Relaxed crystal structures

MgH2 (P42/mnm), relaxed in PBE:
{"group": "P4_2/mnm", "cell": {"a": 4.516, "c": 3.013}, "sites": [["Mg", "2a", 0, 0, 0], ["H", "4f", 0.3042, 0.3042, 0]]}

NH4BH4 (F-43m), relaxed in PBE:
{"group": "F-43m", "cell": {"a": 7.41}, "sites": [["N", "4a", 0, 0, 0], ["B", "4c", 0.25, 0.25, 0.25], ["H", "16e", 0.0809, 0.0809, 0.0809], ["H", "16e", 0.3458, 0.3458, 0.3458]]}

BH3 (P21/c), no spin, relaxed in PBE:
{"group": "P2_1/n", "cell": {"a": 6.481, "b": 6.643, "c": 4.889, "beta": 99.36}, "sites": [["B", "4e", 0.1259, 0.0413, -0.0148], ["H", "4e", 0.1489, 0.1507, 0.7982], ["H", "4e", 0.271, 0.9874, 0.1524], ["H", "4e", 0.9816, 0.1182, 0.1166]]}

Mg2(BH4)3H (R32), relaxed in PBE:
{"group": "R32", "cell": {"a": 8.004, "c": 15.301}, "sites": [["Mg", "6c", 0, 0, 0.1174], ["B", "9e", 0.4864, 0, 0.5], ["H", "3a", 0, 0, 0], ["H", "18f", 0.6389, 0.1209, 0.5336], ["H", "18f", 0.4245, 0.0589, 0.4416]]}

LiB2H6 (P2), relaxed in PBE:
{"group": "P2", "cell": {"a": 4.543, "b": 7.325, "c": 5.166, "beta": 92.29}, "sites": [["Li", "1c", 0.5, 0.93, 0], ["Li", "1b", 0, 0.2426, 0.5], ["B", "1d", 0.5, 0.0045, 0.5], ["B", "1a", 0, 0.6548, 0], ["B", "2e", -0.0238, 0.4484, 0.1689], ["H", "2e", 0.6563, 0.1019, 0.6435], ["H", "2e", 0.6568, 0.9064, 0.3705], ["H", "2e", 0.2155, 0.7434, 0.0647], ["H", "2e", -0.0886, 0.6027, 0.2617], ["H", "2e", 0.2011, 0.4053, 0.2864], ["H", "2e", 0.7549, 0.3615, 0.207]]}
